Relaxed structures from a DFT study of SiH3SiH2SiH2 adsorbed on Si-terminated PtSi(011) (axes b < a < c)

They can include metastable forms and reference structures, such as a clean host or a free molecule. Learned potentials proposed many of the starting structures, and made any amorphous part.

A slab (H7Pt48Si51), relaxed in rev-vdW-DF2 with the first 48 atoms held:
106
Lattice="13.2958 0 0 -5.9615 11.8844 0 0 0 25" pbc="T T F"
Si 6.135 1.099 6
Si 12.101 1.52 6
Si 1.321 4.07 6
Si 7.286 4.491 6
Si -3.494 7.041 6
Si 2.472 7.462 6
Si 4.988 10.012 6
Si -2.342 10.433 6
Pt 3.877 0.831 6.859
Pt 8.06 2.352 6.859
Pt -0.938 3.802 6.859
Pt 3.245 5.323 6.859
Pt 7.544 6.773 6.859
Pt -1.569 8.294 6.859
Pt 2.729 9.744 6.859
Pt 6.912 11.265 6.859
Pt 10.164 0.376 7.21
Pt 1.167 1.826 7.21
Pt 5.35 3.347 7.21
Pt 9.648 4.797 7.21
Pt 0.535 6.318 7.21
Pt 4.834 7.768 7.21
Pt -4.279 9.289 7.21
Pt 0.019 10.739 7.21
Si 7.906 0.108 8.069
Si 10.422 2.658 8.069
Si 3.091 3.079 8.069
Si 5.607 5.629 8.069
Si -1.723 6.051 8.069
Si 0.793 8.601 8.069
Si 6.758 9.022 8.069
Si -4.021 11.572 8.069
Si 4.608 0.151 9.099
Si 7.124 2.701 9.099
Si -0.206 3.122 9.099
Si 2.31 5.672 9.099
Si 8.275 6.093 9.099
Si -2.505 8.643 9.099
Si 3.461 9.065 9.099
Si 5.977 11.615 9.099
Pt 0.567 0.984 9.958
Pt 4.866 2.433 9.958
Pt 9.049 3.955 9.958
Pt 0.051 5.405 9.958
Pt 4.234 6.926 9.958
Pt 8.533 8.376 9.958
Pt -0.58 9.897 9.958
Pt 3.719 11.347 9.958
Pt 6.953 0.474 10.262
Pt 11.185 1.962 10.267
Pt 2.135 3.445 10.264
Pt 6.358 4.942 10.261
Pt -2.675 6.418 10.266
Pt 1.545 7.912 10.264
Pt 5.803 9.388 10.264
Pt -3.27 10.885 10.268
Si 2.838 1.304 11.118
Si 8.948 1.636 11.099
Si -1.96 4.271 11.114
Si 4.127 4.612 11.119
Si 6.508 7.245 11.122
Si -0.686 7.585 11.126
Si 1.699 10.213 11.118
Si 7.791 10.556 11.121
Si -0.46 1.239 12.283
Si 5.51 1.651 12.28
Si 8.037 4.202 12.293
Si 0.713 4.63 12.29
Si 3.228 7.174 12.292
Si 9.193 7.593 12.284
Si -1.598 10.138 12.293
Si 4.37 10.569 12.294
Pt 1.525 2.436 13.041
Pt 10.022 5.401 13.034
Pt 5.206 8.383 13.046
Pt -3.926 9.905 13.049
Pt 0.378 11.346 13.018
Pt 10.514 0.99 13.091
Pt 5.718 3.955 13.05
Pt 0.903 6.936 13.053
Pt 3.558 0.431 13.199
Pt 7.823 1.897 13.169
Pt -1.236 3.416 13.214
Pt 3.016 4.874 13.196
Pt 7.237 6.377 13.205
Pt -1.805 7.847 13.201
Pt 2.416 9.345 13.206
Pt 6.674 10.838 13.198
Si 9.777 3.153 14.123
Si 2.649 11.633 14.134
Si 1.281 0.186 14.17
Si 3.8 2.721 14.16
Si -1.004 5.696 14.154
Si 4.956 6.115 14.165
Si 7.471 8.674 14.154
Si 0.137 9.095 14.181
H 5.996 1.519 16.202
Si 9.24 3.483 16.385
H 7.984 4.294 16.459
H 0.684 11.133 16.775
H 9.929 0.433 16.955
H 10.362 4.276 16.985
Si 6.709 0.678 17.211
Si 8.932 1.421 17.477
H 6.002 0.813 18.522
H 9.209 1.617 18.937

A slab (H7Pt48Si51), relaxed in rev-vdW-DF2 with the first 48 atoms held:
106
Lattice="13.2958 0 0 -5.9615 11.8844 0 0 0 25" pbc="T T F"
Si 6.135 1.099 6
Si 12.101 1.52 6
Si 1.321 4.07 6
Si 7.286 4.491 6
Si -3.494 7.041 6
Si 2.472 7.462 6
Si 4.988 10.012 6
Si -2.342 10.433 6
Pt 3.877 0.831 6.859
Pt 8.06 2.352 6.859
Pt -0.938 3.802 6.859
Pt 3.245 5.323 6.859
Pt 7.544 6.773 6.859
Pt -1.569 8.294 6.859
Pt 2.729 9.744 6.859
Pt 6.912 11.265 6.859
Pt 10.164 0.376 7.21
Pt 1.167 1.826 7.21
Pt 5.35 3.347 7.21
Pt 9.648 4.797 7.21
Pt 0.535 6.318 7.21
Pt 4.834 7.768 7.21
Pt -4.279 9.289 7.21
Pt 0.019 10.739 7.21
Si 7.906 0.108 8.069
Si 10.422 2.658 8.069
Si 3.091 3.079 8.069
Si 5.607 5.629 8.069
Si -1.723 6.051 8.069
Si 0.793 8.601 8.069
Si 6.758 9.022 8.069
Si -4.021 11.572 8.069
Si 4.608 0.151 9.099
Si 7.124 2.701 9.099
Si -0.206 3.122 9.099
Si 2.31 5.672 9.099
Si 8.275 6.093 9.099
Si -2.505 8.643 9.099
Si 3.461 9.065 9.099
Si 5.977 11.615 9.099
Pt 0.567 0.984 9.958
Pt 4.866 2.433 9.958
Pt 9.049 3.955 9.958
Pt 0.051 5.405 9.958
Pt 4.234 6.926 9.958
Pt 8.533 8.376 9.958
Pt -0.58 9.897 9.958
Pt 3.719 11.347 9.958
Pt 6.955 0.472 10.268
Pt 11.177 1.968 10.264
Pt 2.139 3.443 10.264
Pt 6.361 4.942 10.262
Pt -2.674 6.414 10.261
Pt 1.549 7.911 10.264
Pt 5.794 9.392 10.267
Pt -3.267 10.885 10.266
Si 2.846 1.302 11.126
Si 8.948 1.636 11.118
Si -1.968 4.271 11.118
Si 4.126 4.612 11.118
Si 6.506 7.246 11.099
Si -0.682 7.58 11.122
Si 1.701 10.211 11.121
Si 7.79 10.562 11.114
Si -0.422 1.227 12.29
Si 5.537 1.632 12.293
Si 8.06 4.18 12.28
Si 0.725 4.617 12.292
Si 3.247 7.159 12.294
Si 9.208 7.582 12.293
Si -1.575 10.136 12.284
Si 4.408 10.543 12.284
Pt 10.549 0.969 13.04
Pt 5.732 3.94 13.018
Pt 0.918 6.926 13.046
Pt -3.907 9.894 13.033
Pt 0.411 11.331 13.049
Pt 1.554 2.432 13.053
Pt 10.027 5.399 13.05
Pt 5.226 8.355 13.091
Pt 3.583 0.42 13.201
Pt 7.845 1.888 13.199
Pt -1.236 3.396 13.195
Pt 3.029 4.864 13.206
Pt 7.243 6.357 13.169
Pt -1.786 7.843 13.205
Pt 2.454 9.339 13.198
Pt 6.701 10.826 13.214
Si 4.97 6.098 14.136
Si 7.49 8.667 14.124
Si 1.301 0.171 14.154
Si 3.827 2.715 14.18
Si 9.784 3.13 14.159
Si -0.997 5.686 14.164
Si 0.163 9.081 14.154
Si 2.685 11.627 14.17
H 7.758 4.555 16.192
Si 8.031 8.341 16.386
H 9.328 7.598 16.46
H 5.441 4.103 16.768
H 5.005 7.562 16.964
H 8.222 9.701 16.985
Si 6.688 4.806 17.204
Si 6.34 7.122 17.479
H 7.132 4.231 18.512
H 6.394 7.453 18.94

A slab (H7Pt48Si51), relaxed in rev-vdW-DF2 with the first 48 atoms held:
106
Lattice="13.2958 0 0 -5.9615 11.8844 0 0 0 25" pbc="T T F"
Si 6.135 1.099 6
Si 12.101 1.52 6
Si 1.321 4.07 6
Si 7.286 4.491 6
Si -3.494 7.041 6
Si 2.472 7.462 6
Si 4.988 10.012 6
Si -2.342 10.433 6
Pt 3.877 0.831 6.859
Pt 8.06 2.352 6.859
Pt -0.938 3.802 6.859
Pt 3.245 5.323 6.859
Pt 7.544 6.773 6.859
Pt -1.569 8.294 6.859
Pt 2.729 9.744 6.859
Pt 6.912 11.265 6.859
Pt 10.164 0.376 7.21
Pt 1.167 1.826 7.21
Pt 5.35 3.347 7.21
Pt 9.648 4.797 7.21
Pt 0.535 6.318 7.21
Pt 4.834 7.768 7.21
Pt -4.279 9.289 7.21
Pt 0.019 10.739 7.21
Si 7.906 0.108 8.069
Si 10.422 2.658 8.069
Si 3.091 3.079 8.069
Si 5.607 5.629 8.069
Si -1.723 6.051 8.069
Si 0.793 8.601 8.069
Si 6.758 9.022 8.069
Si -4.021 11.572 8.069
Si 4.608 0.151 9.099
Si 7.124 2.701 9.099
Si -0.206 3.122 9.099
Si 2.31 5.672 9.099
Si 8.275 6.093 9.099
Si -2.505 8.643 9.099
Si 3.461 9.065 9.099
Si 5.977 11.615 9.099
Pt 0.567 0.984 9.958
Pt 4.866 2.433 9.958
Pt 9.049 3.955 9.958
Pt 0.051 5.405 9.958
Pt 4.234 6.926 9.958
Pt 8.533 8.376 9.958
Pt -0.58 9.897 9.958
Pt 3.719 11.347 9.958
Pt 6.953 0.476 10.267
Pt 11.174 1.97 10.266
Pt 2.136 3.446 10.265
Pt 6.358 4.942 10.268
Pt -2.677 6.415 10.265
Pt 1.556 7.904 10.265
Pt 5.804 9.387 10.263
Pt -3.27 10.884 10.261
Si 2.841 1.303 11.123
Si 8.942 1.645 11.121
Si -1.971 4.272 11.123
Si 4.124 4.614 11.121
Si 6.508 7.245 11.118
Si -0.681 7.577 11.101
Si 1.708 10.213 11.109
Si 7.795 10.554 11.12
Si -0.437 1.232 12.291
Si 5.524 1.653 12.285
Si 8.034 4.199 12.291
Si 0.701 4.627 12.295
Si 3.206 7.179 12.285
Si 9.179 7.592 12.282
Si -1.594 10.145 12.292
Si 4.387 10.568 12.284
Pt 1.539 2.441 13.046
Pt 5.705 3.965 13.047
Pt 10.009 5.404 13.037
Pt 5.195 8.375 13.035
Pt 0.391 11.342 13.03
Pt 10.535 0.992 13.053
Pt 0.885 6.931 13.093
Pt -3.912 9.897 13.052
Pt 3.57 0.435 13.206
Pt 7.823 1.906 13.197
Pt -1.25 3.403 13.207
Pt 3.005 4.894 13.198
Pt 7.228 6.376 13.203
Pt -1.805 7.84 13.168
Pt 2.433 9.355 13.21
Pt 6.685 10.816 13.198
Si 0.149 9.097 14.119
Si 2.663 11.637 14.126
Si 1.289 0.175 14.165
Si 3.804 2.734 14.159
Si 9.765 3.148 14.175
Si -1.015 5.693 14.155
Si 4.948 6.124 14.168
Si 7.467 8.664 14.166
H 3.226 8.057 16.257
Si -0.346 9.358 16.397
H -1.631 10.111 16.544
H 4.535 10.066 16.633
H 1.578 11.819 16.944
H -0.524 7.981 16.963
Si 3.447 9.205 17.189
Si 1.449 10.426 17.48
H 3.883 8.664 18.513
H 1.125 10.53 18.94

A slab (H7Pt48Si51), relaxed in rev-vdW-DF2 with the first 48 atoms held:
106
Lattice="13.2958 0 0 -5.9615 11.8844 0 0 0 25" pbc="T T F"
Si 6.135 1.099 6
Si 12.101 1.52 6
Si 1.321 4.07 6
Si 7.286 4.491 6
Si -3.494 7.041 6
Si 2.472 7.462 6
Si 4.988 10.012 6
Si -2.342 10.433 6
Pt 3.877 0.831 6.859
Pt 8.06 2.352 6.859
Pt -0.938 3.802 6.859
Pt 3.245 5.323 6.859
Pt 7.544 6.773 6.859
Pt -1.569 8.294 6.859
Pt 2.729 9.744 6.859
Pt 6.912 11.265 6.859
Pt 10.164 0.376 7.21
Pt 1.167 1.826 7.21
Pt 5.35 3.347 7.21
Pt 9.648 4.797 7.21
Pt 0.535 6.318 7.21
Pt 4.834 7.768 7.21
Pt -4.279 9.289 7.21
Pt 0.019 10.739 7.21
Si 7.906 0.108 8.069
Si 10.422 2.658 8.069
Si 3.091 3.079 8.069
Si 5.607 5.629 8.069
Si -1.723 6.051 8.069
Si 0.793 8.601 8.069
Si 6.758 9.022 8.069
Si -4.021 11.572 8.069
Si 4.608 0.151 9.099
Si 7.124 2.701 9.099
Si -0.206 3.122 9.099
Si 2.31 5.672 9.099
Si 8.275 6.093 9.099
Si -2.505 8.643 9.099
Si 3.461 9.065 9.099
Si 5.977 11.615 9.099
Pt 0.567 0.984 9.958
Pt 4.866 2.433 9.958
Pt 9.049 3.955 9.958
Pt 0.051 5.405 9.958
Pt 4.234 6.926 9.958
Pt 8.533 8.376 9.958
Pt -0.58 9.897 9.958
Pt 3.719 11.347 9.958
Pt 6.955 0.472 10.268
Pt 11.177 1.967 10.263
Pt 2.139 3.444 10.265
Pt 6.361 4.941 10.264
Pt -2.674 6.413 10.259
Pt 1.549 7.911 10.264
Pt 5.794 9.391 10.263
Pt -3.266 10.885 10.27
Si 2.846 1.303 11.126
Si 8.947 1.637 11.116
Si -1.967 4.27 11.116
Si 4.127 4.612 11.121
Si 6.504 7.246 11.102
Si -0.683 7.581 11.119
Si 1.701 10.212 11.12
Si 7.79 10.562 11.111
Si -0.421 1.229 12.289
Si 5.536 1.635 12.292
Si 8.054 4.183 12.281
Si 0.728 4.616 12.289
Si 3.249 7.159 12.296
Si 9.206 7.582 12.295
Si -1.577 10.136 12.284
Si 4.406 10.545 12.284
Pt 10.549 0.972 13.04
Pt 5.728 3.943 13.029
Pt 10.023 5.397 13.041
Pt 0.918 6.928 13.044
Pt -3.909 9.889 13.04
Pt 0.409 11.333 13.048
Pt 1.555 2.433 13.053
Pt 5.224 8.358 13.083
Pt 3.581 0.419 13.201
Pt 7.843 1.889 13.196
Pt -1.235 3.397 13.195
Pt 3.03 4.868 13.209
Pt 7.239 6.362 13.177
Pt -1.786 7.843 13.202
Pt 2.452 9.34 13.197
Pt 6.7 10.827 13.208
Si 7.49 8.667 14.128
Si 1.299 0.17 14.154
Si 3.826 2.714 14.176
Si 9.786 3.13 14.156
Si -0.992 5.684 14.157
Si 4.967 6.107 14.158
Si 0.163 9.083 14.155
Si 2.683 11.629 14.167
H 7.277 4.319 16.03
H -2.917 6.538 16.337
Si 7.829 8.469 16.445
H -4.893 9.778 16.896
H 6.459 8.324 17.038
Si 9.156 6.671 17.188
Si 7.935 4.669 17.322
H 8.829 3.546 17.738
H 6.875 4.85 18.362
H 9.599 7.013 18.579
